Relaxed structures from a DFT study of Cl on O's site in amorphous InGaZnO4 (cooled at 270 K/ps)

They can include metastable forms and reference structures, such as a clean host or a free molecule. Learned potentials proposed many of the starting structures, and made any amorphous part.

A periodic cell (ClGa24In24O95Zn24, charge +1), relaxed in r2SCAN:
168
Lattice="12.8664 0 0 0 12.8664 0 0 0 12.8664" pbc="T T T"
In 1.041 0.516 0.003
Zn 2.365 5.61 0.125
O 0.555 6.293 0.055
O 3.877 6.804 0.148
O 6.632 6.981 0.382
Zn 9.696 10.708 0.635
Cl 9.727 6.659 0.862
Ga 3.312 8.803 0.903
Zn 8.929 2.973 1.027
O 11.751 4.205 0.971
Zn 10.698 0.58 1.13
Zn 7.808 8.373 1.101
O 3.904 10.66 1.099
O 5.096 1.157 1.174
O 8.147 11.654 1.24
Zn 3.838 12.565 1.207
In 3.578 2.668 1.438
Ga 0.351 3.169 1.422
O 5.244 4.05 1.42
O 12.521 1.379 1.5
O 2.047 4.165 1.458
In 0.235 10.018 1.502
O 7.83 1.538 1.72
O 2.331 0.961 1.773
Zn 5.18 6.333 1.874
O 1.732 8.598 1.901
O 11.02 9.886 2.063
Ga 10.826 5.178 2.207
Zn 6.194 2.275 2.31
O 4.488 8.301 2.267
O 9.29 4.215 2.513
O 10.204 0.161 2.943
Zn 7.946 12.643 2.88
O 8.223 8.571 2.981
In 4.893 10.269 3.034
O 0.417 11.563 3.046
O 3.759 5.805 3.213
In 0.825 0.849 3.262
Ga 2.214 4.603 3.323
O 6.665 6.234 3.344
O 11.179 6.581 3.292
Zn 11.33 11.524 3.282
O 0.559 3.322 3.409
O 5.988 11.951 3.446
Ga 7.848 4.793 3.524
In 10.229 8.622 3.573
O 3.48 3.182 3.732
O 1.272 6.126 3.727
In 2.734 7.736 3.663
O 6.613 3.4 3.781
Zn 4.981 4.58 4.11
Ga 6.978 7.903 4.211
O 3.153 10.084 4.28
Ga 12.565 6.639 4.512
O 5.72 9.138 4.647
Zn 1.676 11.197 4.58
O 8.069 0.602 4.668
O 10.656 10.485 4.733
O 2.204 0.395 4.838
In 10.119 1.189 4.792
O 12.285 1.189 4.833
O 0.159 8.409 4.855
Zn 3.583 1.778 5.128
Ga 12.498 3.261 5.096
O 10.599 3.184 5.177
O 8.375 4.993 5.234
Zn 7.146 2.266 5.261
In 6.268 12.175 5.493
O 10.566 8.017 5.578
O 5.496 1.268 5.718
O 12.355 5.153 5.652
O 3.098 7.689 5.712
O 7.604 7.552 5.948
O 5.558 4.897 5.964
Ga 11.781 9.605 5.994
In 4.145 9.458 6.146
O 7.711 10.854 6.111
O 0.407 11.364 6.126
Zn 9.498 11.367 6.104
In 0.77 0.62 6.436
O 0.968 2.748 6.353
Ga 9.486 4.053 6.463
Ga 7.1 5.824 6.506
Zn 1.404 7.902 6.467
O 9.915 0.371 6.803
O 8.224 2.723 6.837
Ga 9.51 7.338 6.883
O 4.755 11.448 6.875
O 3.621 2.58 6.968
Ga 4.548 4.256 7.326
O 0.104 9.128 7.364
O 10.802 10.652 7.394
Ga 12.297 5.359 7.489
O 8.753 5.67 7.481
In 7.307 9.435 7.486
O 5.405 8.813 7.74
In 5.341 1.464 7.823
O 0.77 6.656 7.822
O 2.723 9.891 7.783
Ga 1.036 10.733 7.822
Ga 8.709 1.301 7.927
Ga 1.964 3.242 7.863
O 10.783 4.049 7.886
O 2.967 4.828 7.966
O 11.034 6.709 8.03
O 1.948 12.476 8.08
Zn 11.191 12.465 8.124
O 7.147 0.388 8.206
O 8.984 8.494 8.172
O 12.401 1.179 8.271
O 6.136 6.072 8.271
Ga 3.71 11.611 8.473
O 5.595 3.409 8.63
O 0.375 4.151 8.637
Ga 11.814 2.873 8.907
Ga 5.267 7.546 8.997
In 12.283 8.094 9.009
Zn 9.76 10.217 9.064
O 4.582 0.251 9.259
In 9.713 5.712 9.436
In 1.986 5.953 9.367
Zn 1.131 0.615 9.529
O 9.531 1.708 9.518
O 2.159 2.274 9.512
Ga 6.546 4.727 9.472
O 7.77 10.374 9.457
O 3.582 7.277 9.602
O 0.738 10.377 9.667
Zn 6.871 12.048 9.711
In 2.565 9.097 9.846
O 8.246 4.319 9.876
O 10.688 11.907 9.903
O 11.025 9.23 10.199
O 3.684 10.778 10.174
O 0.981 7.636 10.32
O 5.928 8.14 10.641
O 11.556 3.031 10.72
O 11.304 6.151 10.807
O 8.699 7.079 10.792
Zn 7.732 8.916 10.788
Zn 8.488 2.71 10.927
O 0.039 0.252 11.03
In 10.845 0.846 11.008
O 1.859 4.845 11.126
O 5.75 5.286 11.085
Ga 2.29 3.056 11.163
In 12.226 10.937 11.199
In 4.789 0.806 11.277
O 6.66 1.961 11.443
O 6.299 12.196 11.524
In 12.471 4.682 11.745
In 10.474 7.972 11.735
Ga 5.321 6.952 11.887
Zn 2.803 11.025 11.936
O 3.914 2.757 11.988
O 3.056 0.072 12.148
Zn 7.966 5.88 12.108
O 2.443 8.964 12.11
Ga 0.843 7.909 12.164
In 5.909 3.643 12.398
O 9.515 1.508 12.528
O 0.973 2.678 12.45
O 12.267 8.992 12.542
O 8.826 9.211 12.511
O 8.019 4.058 12.593
O 10.979 11.964 12.713
O 0.95 11.257 12.826
In 7.508 0.338 12.864

A periodic cell (ClGa24In24O95Zn24, charge +1), relaxed in HSE06:
168
Lattice="12.8664 0 0 0 12.8664 0 0 0 12.8664" pbc="T T T"
In 1.043 0.522 0
O 0.567 6.305 0.024
Zn 2.366 5.607 0.112
O 3.887 6.787 0.143
O 6.638 6.98 0.381
Zn 9.704 10.7 0.634
Cl 9.752 6.659 0.845
Ga 3.289 8.847 0.922
Zn 8.915 2.976 1.022
O 11.773 4.222 0.969
Zn 10.707 0.561 1.13
Zn 7.828 8.354 1.109
O 3.916 10.666 1.139
O 5.075 1.16 1.189
O 8.169 11.674 1.228
Zn 3.824 12.568 1.203
In 3.572 2.658 1.426
Ga 0.358 3.167 1.416
O 5.242 4.02 1.407
O 12.527 1.382 1.493
O 2.056 4.157 1.452
In 0.228 10.033 1.493
O 7.821 1.538 1.71
O 2.314 0.97 1.765
Zn 5.173 6.35 1.875
O 1.72 8.631 1.925
O 11.036 9.873 2.078
Ga 10.826 5.179 2.198
Zn 6.194 2.301 2.291
O 4.455 8.302 2.271
O 9.287 4.231 2.503
Zn 7.939 12.641 2.88
O 10.229 0.161 2.955
O 8.243 8.55 2.991
O 0.421 11.571 3.042
In 4.881 10.263 3.059
O 3.767 5.798 3.213
In 0.819 0.85 3.255
Ga 2.226 4.594 3.311
O 6.674 6.231 3.344
O 11.183 6.574 3.288
Zn 11.34 11.512 3.303
O 0.565 3.322 3.403
Ga 7.854 4.792 3.535
O 6.001 11.919 3.47
In 10.241 8.614 3.577
O 3.485 3.182 3.729
O 1.288 6.122 3.711
In 2.749 7.719 3.654
O 6.625 3.4 3.786
Zn 4.987 4.573 4.114
Ga 6.988 7.894 4.217
O 3.166 10.112 4.309
Ga 12.58 6.612 4.492
O 5.716 9.114 4.639
Zn 1.677 11.216 4.587
O 8.086 0.596 4.667
O 10.653 10.472 4.74
O 2.195 0.412 4.829
In 10.127 1.191 4.791
O 12.293 1.196 4.83
O 0.115 8.374 4.889
Zn 3.58 1.786 5.136
Ga 12.508 3.248 5.091
O 10.606 3.175 5.176
O 8.385 4.992 5.241
Zn 7.148 2.244 5.259
In 6.252 12.166 5.503
O 12.372 5.142 5.643
O 10.513 8.028 5.586
O 5.501 1.252 5.745
O 3.078 7.711 5.693
O 5.555 4.9 5.971
O 7.596 7.535 5.952
Ga 11.729 9.565 6.02
O 0.413 11.39 6.147
Zn 9.482 11.369 6.091
In 4.146 9.451 6.15
O 7.689 10.87 6.154
In 0.775 0.622 6.431
O 0.976 2.737 6.356
Ga 9.49 4.043 6.461
Ga 7.097 5.813 6.509
Zn 1.385 7.916 6.464
O 9.907 0.372 6.798
O 8.233 2.717 6.833
Ga 9.477 7.33 6.886
O 4.753 11.433 6.885
O 3.633 2.59 6.974
Ga 4.553 4.26 7.335
O 0.079 9.143 7.38
O 10.77 10.648 7.391
Ga 12.294 5.36 7.476
O 8.746 5.66 7.487
In 7.302 9.443 7.509
O 5.414 8.801 7.733
In 5.346 1.471 7.839
O 0.763 6.659 7.823
O 2.709 9.882 7.775
Ga 1.035 10.739 7.823
Ga 8.711 1.304 7.929
Ga 1.97 3.245 7.86
O 10.79 4.047 7.876
O 2.975 4.824 7.983
O 11.026 6.704 8.024
O 1.954 12.48 8.081
Zn 11.175 12.466 8.119
O 7.147 0.411 8.238
O 8.959 8.48 8.179
O 12.397 1.181 8.265
O 6.126 6.066 8.275
Ga 3.703 11.624 8.469
O 5.612 3.412 8.623
O 0.378 4.157 8.613
Ga 11.834 2.883 8.897
Ga 5.26 7.541 8.993
In 12.278 8.075 9.002
Zn 9.767 10.206 9.067
O 4.569 0.266 9.263
In 9.711 5.721 9.434
In 1.986 5.962 9.357
Zn 1.118 0.622 9.521
O 9.524 1.7 9.527
O 2.142 2.283 9.508
Ga 6.553 4.731 9.474
O 7.778 10.368 9.47
O 3.567 7.294 9.577
O 0.753 10.41 9.676
Zn 6.895 12.048 9.724
In 2.558 9.104 9.827
O 8.251 4.338 9.889
O 10.7 11.914 9.908
O 11.041 9.22 10.19
O 3.679 10.773 10.155
O 0.984 7.655 10.305
O 5.926 8.117 10.638
O 11.578 3.041 10.708
O 11.302 6.152 10.8
O 8.716 7.075 10.798
Zn 7.729 8.9 10.795
Zn 8.477 2.71 10.922
O 0.034 0.266 11.038
In 10.849 0.855 11
O 1.843 4.843 11.103
O 5.753 5.279 11.087
Ga 2.285 3.059 11.155
In 12.227 10.95 11.193
In 4.79 0.804 11.278
O 6.652 1.963 11.456
O 6.309 12.219 11.53
In 12.47 4.694 11.739
In 10.482 7.976 11.724
Ga 5.327 6.942 11.893
Zn 2.775 11.034 11.899
O 3.911 2.753 11.971
O 3.061 0.068 12.147
Zn 7.972 5.876 12.113
Ga 0.843 7.924 12.147
O 2.447 8.968 12.118
In 5.899 3.641 12.389
O 9.525 1.496 12.524
O 0.986 2.676 12.451
O 12.269 8.999 12.533
O 8.839 9.197 12.516
O 8.004 4.054 12.592
O 10.989 11.948 12.711
O 0.946 11.267 12.824
In 7.521 0.344 12.864

A periodic cell (ClGa24In24O95Zn24, charge -1), relaxed in r2SCAN:
168
Lattice="12.8664 0 0 0 12.8664 0 0 0 12.8664" pbc="T T T"
In 7.578 0.48 0.012
Zn 2.426 5.593 0.144
O 0.729 6.514 0.136
O 3.98 6.757 0.167
O 6.73 6.933 0.479
Zn 9.655 10.793 0.731
Ga 0.001 3.227 0.876
Cl 10.12 6.662 0.956
Ga 3.36 8.963 0.971
Zn 10.766 0.616 1.089
O 5.17 1.203 1.11
Zn 9.198 3.086 1.077
Zn 7.901 8.31 1.186
O 4.07 10.708 1.216
Zn 3.933 12.591 1.199
In 3.53 2.679 1.34
O 8.098 11.744 1.274
O 12.589 1.369 1.359
O 1.879 4.086 1.352
O 5.23 4.084 1.392
In 0.208 10.125 1.515
O 7.897 1.693 1.743
O 11.142 3.593 1.729
O 2.412 0.909 1.781
Zn 5.058 6.348 1.908
O 1.739 8.754 1.901
O 11.008 9.854 2.097
Zn 6.211 2.384 2.256
O 4.424 8.311 2.346
O 8.819 4.527 2.468
O 10.255 0.189 2.898
Zn 7.822 12.708 2.893
O 0.395 11.685 3.032
Ga 10.529 4.624 3.128
O 8.224 8.523 3.062
In 0.817 1.083 3.204
Ga 2.02 4.551 3.198
O 3.585 5.755 3.157
In 4.867 10.308 3.16
Zn 11.33 11.545 3.303
O 1.122 6.164 3.497
O 6.399 6.351 3.465
O 0.616 3.282 3.567
Ga 7.479 4.875 3.574
O 10.958 6.361 3.63
In 2.631 7.709 3.626
In 10.247 8.547 3.6
O 6.006 11.959 3.596
O 3.398 3.154 3.651
O 6.349 3.417 3.854
Zn 4.72 4.585 4.2
Ga 6.933 7.95 4.291
O 3.106 10.117 4.354
Ga 12.558 6.601 4.517
Zn 1.644 11.274 4.537
O 8.09 0.659 4.647
In 10.104 1.283 4.676
O 10.537 3.464 4.732
O 5.685 9.171 4.742
O 10.674 10.484 4.717
O 2.117 0.434 4.812
O 12.209 1.297 4.894
O 0.08 8.363 4.948
Zn 3.544 1.791 5.058
Zn 7.052 2.241 5.202
Ga 12.544 3.278 5.172
O 8.182 4.953 5.246
O 5.405 1.246 5.656
O 12.57 5.136 5.692
O 3.011 7.619 5.656
O 10.434 8.126 5.653
In 6.253 12.154 5.671
O 5.41 5.05 5.999
O 7.59 7.547 6.01
Zn 9.449 11.384 5.972
Ga 11.705 9.582 6.062
O 7.702 10.741 6.096
In 4.086 9.374 6.188
O 0.359 11.317 6.17
In 0.734 0.572 6.428
Ga 9.418 4.061 6.382
O 0.942 2.69 6.462
Ga 7.033 5.829 6.557
Zn 1.382 7.951 6.593
O 9.924 0.377 6.704
O 8.239 2.665 6.744
O 3.606 2.64 6.919
Ga 9.467 7.276 6.881
O 4.628 11.395 6.893
O 10.956 3.751 7.399
Ga 4.495 4.29 7.352
O 8.765 5.583 7.449
O 10.613 10.608 7.356
Ga 12.316 5.276 7.509
O 12.784 9.111 7.513
In 7.364 9.418 7.584
O 2.524 9.547 7.668
O 6.99 0.207 7.773
Ga 8.586 1.163 7.768
In 5.299 1.519 7.757
O 5.438 8.798 7.777
Ga 1.945 3.216 7.912
O 0.761 6.613 7.924
Ga 1.023 10.663 7.852
O 11.006 6.561 7.988
Zn 11.15 12.38 8.033
O 2.928 4.797 8.067
O 1.983 12.401 8.063
O 12.405 1.031 8.223
O 6.241 6.085 8.349
O 8.921 8.236 8.349
Ga 3.774 11.772 8.501
O 5.646 3.437 8.563
Ga 11.791 2.758 8.746
O 0.287 4.082 8.734
Ga 5.352 7.548 9.067
In 12.245 7.895 9.123
Zn 9.811 10.123 9.088
O 4.507 0.438 9.262
Zn 1.118 0.547 9.529
O 2.143 2.22 9.483
Ga 6.616 4.675 9.512
In 2.024 5.974 9.467
In 9.527 6.013 9.485
O 7.874 10.405 9.483
O 8.811 0.995 9.597
O 3.655 7.255 9.603
O 0.894 10.455 9.733
Zn 7.409 12.315 9.732
O 8.359 4.305 9.774
In 2.644 9.075 9.763
O 10.77 11.797 9.834
O 3.785 10.751 10.032
O 11.067 9.205 10.235
O 10.906 2.672 10.312
O 1.074 7.709 10.374
O 11.35 6.395 10.687
O 5.974 8.16 10.719
In 10.747 0.667 10.943
Zn 8.722 2.732 10.871
Zn 7.721 9.024 10.916
O 0.025 0.189 11.027
O 8.686 7.137 11.024
Ga 2.35 3.059 11.108
O 5.79 5.267 11.075
O 1.965 4.854 11.174
In 12.295 10.919 11.192
In 4.924 0.847 11.277
O 6.737 2.053 11.409
O 6.5 12.286 11.435
Zn 2.851 11.04 11.774
O 3.988 2.773 11.939
In 12.377 5.056 11.943
In 10.494 8.097 11.88
Ga 5.453 6.904 11.951
O 3.214 0.003 12.124
O 2.644 9.046 12.108
Ga 1.001 8.085 12.212
O 1.133 2.44 12.312
In 6.034 3.678 12.427
O 9.557 1.435 12.516
O 8.189 4.035 12.549
Zn 8.22 5.896 12.459
O 12.351 9.09 12.548
O 8.809 9.281 12.617
O 10.999 11.893 12.72
In 1.157 0.445 12.848
O 1.061 11.232 12.814

A periodic cell (ClGa24In24O95Zn24, charge -1), relaxed in HSE06:
168
Lattice="12.8664 0 0 0 12.8664 0 0 0 12.8664" pbc="T T T"
In 7.588 0.481 0.008
Zn 2.437 5.572 0.122
O 0.765 6.537 0.132
O 4.033 6.633 0.138
O 6.76 6.935 0.455
Zn 9.655 10.779 0.726
Ga 12.851 3.223 0.858
Cl 10.144 6.656 0.937
Ga 3.289 9.099 1.035
Zn 10.764 0.593 1.093
O 5.15 1.215 1.112
Zn 9.19 3.099 1.079
Zn 7.933 8.285 1.186
Zn 3.906 12.622 1.195
In 3.53 2.684 1.331
O 1.879 4.071 1.346
O 4.082 10.761 1.298
O 8.117 11.76 1.266
O 12.584 1.372 1.351
O 5.241 4.047 1.38
In 0.167 10.15 1.505
O 7.896 1.692 1.724
O 11.131 3.584 1.736
O 2.389 0.936 1.771
Zn 5.04 6.367 1.891
O 1.698 8.82 1.964
O 11.005 9.839 2.116
Zn 6.219 2.398 2.24
O 4.363 8.325 2.324
O 8.817 4.543 2.476
O 10.273 0.184 2.915
Zn 7.821 12.708 2.894
O 0.385 11.699 3.03
Ga 10.525 4.619 3.129
O 3.583 5.748 3.147
O 8.241 8.501 3.068
In 0.803 1.095 3.197
Ga 2.02 4.538 3.186
In 4.875 10.319 3.202
Zn 11.329 11.532 3.335
O 6.399 6.349 3.446
O 1.13 6.154 3.507
O 3.396 3.159 3.649
O 0.617 3.28 3.575
Ga 7.477 4.876 3.58
O 10.972 6.359 3.611
In 2.638 7.677 3.609
In 10.25 8.535 3.614
O 6.04 11.943 3.636
O 6.355 3.418 3.853
Zn 4.722 4.582 4.19
Ga 6.94 7.935 4.287
O 3.142 10.187 4.399
Ga 12.56 6.586 4.515
Zn 1.643 11.299 4.533
O 8.107 0.688 4.638
In 10.107 1.29 4.675
O 10.535 3.465 4.735
O 5.679 9.14 4.728
O 10.673 10.453 4.733
O 2.096 0.46 4.803
O 12.203 1.307 4.897
O 0.057 8.335 4.989
Zn 3.534 1.802 5.063
Zn 7.048 2.24 5.207
Ga 12.547 3.278 5.173
O 8.175 4.947 5.253
O 3.002 7.651 5.627
O 5.399 1.247 5.677
O 12.563 5.132 5.697
O 10.418 8.101 5.659
In 6.245 12.166 5.697
O 5.4 5.053 5.997
O 7.583 7.532 6.001
Zn 9.442 11.368 5.976
Ga 11.679 9.545 6.087
O 7.685 10.757 6.126
In 4.088 9.377 6.187
O 0.367 11.341 6.19
In 0.727 0.577 6.422
Ga 9.412 4.062 6.388
O 0.937 2.686 6.468
Ga 7.025 5.826 6.552
Zn 1.377 7.958 6.588
O 9.912 0.368 6.699
O 8.244 2.666 6.749
O 3.605 2.647 6.926
Ga 9.434 7.283 6.891
O 4.645 11.383 6.917
O 10.946 3.764 7.407
Ga 4.494 4.292 7.352
O 10.603 10.6 7.358
Ga 12.309 5.281 7.511
O 8.763 5.588 7.452
O 12.777 9.127 7.537
In 7.347 9.446 7.61
O 2.516 9.536 7.659
O 6.977 0.224 7.776
Ga 8.579 1.159 7.76
In 5.289 1.526 7.769
O 5.444 8.782 7.768
Ga 1.941 3.221 7.91
O 0.758 6.615 7.931
Ga 1.032 10.67 7.854
O 11.002 6.567 8.006
Zn 11.135 12.378 8.029
O 2.93 4.796 8.072
O 1.992 12.401 8.068
O 12.401 1.028 8.211
O 6.234 6.069 8.338
O 8.897 8.264 8.336
O 5.66 3.438 8.541
Ga 3.776 11.786 8.505
Ga 11.794 2.756 8.732
O 0.28 4.08 8.716
Ga 5.356 7.533 9.056
In 12.256 7.889 9.127
Zn 9.817 10.116 9.093
O 4.511 0.444 9.273
Zn 1.107 0.555 9.521
O 2.13 2.226 9.477
Ga 6.638 4.664 9.492
In 2.032 5.98 9.459
In 9.559 5.98 9.487
O 7.878 10.41 9.497
O 8.813 0.984 9.585
O 3.655 7.26 9.58
In 2.653 9.071 9.738
O 0.918 10.471 9.749
Zn 7.412 12.321 9.746
O 8.378 4.297 9.765
O 10.782 11.797 9.839
O 3.781 10.739 10.016
O 11.081 9.196 10.231
O 10.912 2.648 10.293
O 1.094 7.726 10.368
O 11.377 6.39 10.693
O 5.988 8.128 10.702
In 10.76 0.664 10.936
Zn 8.722 2.717 10.868
Zn 7.729 9.002 10.912
O 0.025 0.181 11.029
O 8.723 7.119 11.002
Ga 2.335 3.057 11.102
O 1.944 4.85 11.147
O 5.831 5.248 11.056
In 12.295 10.92 11.187
In 4.919 0.85 11.29
O 6.724 2.052 11.414
O 6.495 12.306 11.447
Zn 2.792 11.057 11.705
O 3.975 2.773 11.928
Ga 5.478 6.878 11.941
In 10.508 8.089 11.868
In 12.4 5.086 11.971
O 3.206 12.864 12.117
Ga 1.018 8.103 12.203
O 2.658 9.054 12.151
O 1.12 2.434 12.298
In 6.029 3.677 12.413
Zn 8.237 5.886 12.446
O 9.563 1.404 12.499
O 8.187 4.024 12.538
O 12.36 9.093 12.538
O 8.83 9.26 12.609
O 11.02 11.867 12.732
In 1.15 0.452 12.848
O 1.059 11.242 12.822
